Relaxed crystal structures

KAlTeSe (C2/c), relaxed in r2SCAN+rVV10:
{"group": "C2/c", "cell": {"a": 11.329, "b": 11.328, "c": 15.991, "beta": 100.3}, "sites": [["K", "8f", 0.466, 0.1874, 0.1223], ["K", "8f", 0.2187, 0.0607, 0.623], ["Al", "8f", 0.399, 0.1902, 0.8336], ["Al", "8f", 0.1428, 0.066, 0.3341], ["Se", "4e", 0, 0.9377, 0.25], ["Se", "4e", 0, 0.4384, 0.25], ["Te", "8f", 0.2038, 0.4374, 0.0653], ["Se", "8f", 0.2505, 0.1884, 0.2508], ["Te", "8f", 0.4525, 0.3123, 0.5585]]}

KAlTeSe (C2/c), relaxed in r2SCAN+rVV10:
{"group": "C2/c", "cell": {"a": 11.383, "b": 11.381, "c": 15.746, "beta": 100.51}, "sites": [["K", "8f", 0.4614, 0.188, 0.1006], ["K", "8f", 0.2131, 0.0607, 0.6077], ["Al", "8f", 0.3996, 0.1886, 0.8449], ["Al", "8f", 0.1479, 0.0631, 0.3454], ["Te", "4e", 0, 0.9241, 0.25], ["Te", "4e", 0, 0.4509, 0.25], ["Se", "8f", 0.2043, 0.4367, 0.0657], ["Te", "8f", 0.2637, 0.1879, 0.2511], ["Se", "8f", 0.4542, 0.3135, 0.5647]]}

NaAlTeS (C2/c), relaxed in r2SCAN+rVV10:
{"group": "C2/c", "cell": {"a": 11.523, "b": 10.842, "c": 14.292, "beta": 99.23}, "sites": [["Na", "8f", 0.3998, 0.2289, 0.1272], ["Na", "8f", 0.2704, 0.1138, 0.6219], ["Al", "8f", 0.4099, 0.1861, 0.8415], ["Al", "8f", 0.1323, 0.062, 0.336], ["S", "4e", 0, 0.9352, 0.25], ["S", "4e", 0, 0.4422, 0.25], ["Te", "8f", 0.2092, 0.4382, 0.0525], ["S", "8f", 0.2236, 0.1886, 0.2452], ["Te", "8f", 0.4465, 0.3074, 0.5352]]}

KNaAl2Te2S2 (C2/c), relaxed in r2SCAN+rVV10:
{"group": "C2/c", "cell": {"a": 11.421, "b": 11.003, "c": 14.994, "beta": 98.5}, "sites": [["Na", "8f", 0.4024, 0.2351, 0.1206], ["K", "8f", 0.2307, 0.0749, 0.6321], ["Al", "8f", 0.4071, 0.1873, 0.835], ["Al", "8f", 0.1346, 0.0673, 0.3341], ["S", "4e", 0, 0.9428, 0.25], ["S", "4e", 0, 0.4391, 0.25], ["Te", "8f", 0.21, 0.4382, 0.0621], ["S", "8f", 0.228, 0.1859, 0.2432], ["Te", "8f", 0.448, 0.3015, 0.5463]]}

KNaAl2Te2Se2 (C2/c), relaxed in r2SCAN+rVV10:
{"group": "C2/c", "cell": {"a": 11.481, "b": 11.22, "c": 15.341, "beta": 99.84}, "sites": [["Na", "8f", 0.4114, 0.2346, 0.1156], ["K", "8f", 0.2247, 0.0662, 0.6274], ["Al", "8f", 0.4044, 0.1842, 0.8354], ["Al", "8f", 0.1412, 0.0685, 0.3388], ["Se", "4e", 0, 0.9388, 0.25], ["Se", "4e", 0, 0.4514, 0.25], ["Te", "8f", 0.208, 0.4341, 0.0593], ["Se", "8f", 0.2436, 0.1899, 0.2481], ["Te", "8f", 0.4472, 0.3002, 0.5497]]}

CsNaAl2Te2S2 (C2/c), relaxed in r2SCAN+rVV10:
{"group": "C2/c", "cell": {"a": 11.446, "b": 11.173, "c": 16.312, "beta": 96.36}, "sites": [["Na", "8f", 0.4104, 0.2393, 0.1362], ["Cs", "8f", 0.231, 0.0781, 0.6156], ["Al", "8f", 0.3989, 0.1979, 0.8251], ["Al", "8f", 0.1327, 0.0595, 0.3267], ["S", "4e", 0, 0.9376, 0.25], ["S", "4e", 0, 0.4255, 0.25], ["Te", "8f", 0.2199, 0.4277, 0.0792], ["S", "8f", 0.2333, 0.1794, 0.2474], ["Te", "8f", 0.4711, 0.3206, 0.5652]]}

KNaAl2Te2S2 (P-1), relaxed in r2SCAN+rVV10:
{"group": "P-1", "cell": {"a": 7.78, "b": 8.042, "c": 15.028, "alpha": 97.03, "beta": 97.45, "gamma": 89.13}, "sites": [["Na", "2i", 0.6432, 0.1459, 0.1123], ["Na", "2i", 0.1577, 0.3966, 0.1148], ["K", "2i", 0.7208, 0.3465, 0.3625], ["K", "2i", 0.7173, 0.8393, 0.371], ["Al", "2i", 0.4046, 0.7837, 0.1577], ["Al", "2i", 0.926, 0.7957, 0.1575], ["Al", "2i", 0.2082, 0.5962, 0.3277], ["Al", "2i", 0.2041, 0.0732, 0.323], ["S", "2i", 0.9374, 0.0507, 0.2404], ["S", "2i", 0.4288, 0.568, 0.2419], ["S", "2i", 0.4274, 0.0416, 0.2388], ["S", "2i", 0.9475, 0.5778, 0.2407], ["Te", "2i", 0.6382, 0.7572, 0.0495], ["Te", "2i", 0.1356, 0.7589, 0.0369], ["Te", "2i", 0.2312, 0.3556, 0.4285], ["Te", "2i", 0.2371, 0.8627, 0.4424]]}

KNaAl2Te2S2 (P4212), relaxed in r2SCAN+rVV10:
{"group": "P42_12", "cell": {"a": 8.039, "c": 6.489}, "sites": [["Na", "2c", 0, 0.5, 0.294], ["K", "2c", 0, 0.5, 0.8033], ["Al", "4d", 0, 0, 0.2305], ["S", "4e", 0.1508, 0.1508, 0], ["Te", "4f", 0.3257, 0.3257, 0.5]]}

KNaAl2Te2S2 (C2/c), relaxed in r2SCAN+rVV10:
{"group": "C2/c", "cell": {"a": 11.164, "b": 11.138, "c": 15.196, "beta": 100.92}, "sites": [["K", "8f", 0.4558, 0.1958, 0.1312], ["Na", "8f", 0.2752, 0.1241, 0.6094], ["Al", "8f", 0.3998, 0.1919, 0.8339], ["Al", "8f", 0.1396, 0.0638, 0.3307], ["S", "4e", 0, 0.9428, 0.25], ["S", "4e", 0, 0.4286, 0.25], ["Te", "8f", 0.2027, 0.4386, 0.061], ["S", "8f", 0.2407, 0.1936, 0.2554], ["Te", "8f", 0.4549, 0.321, 0.5505]]}
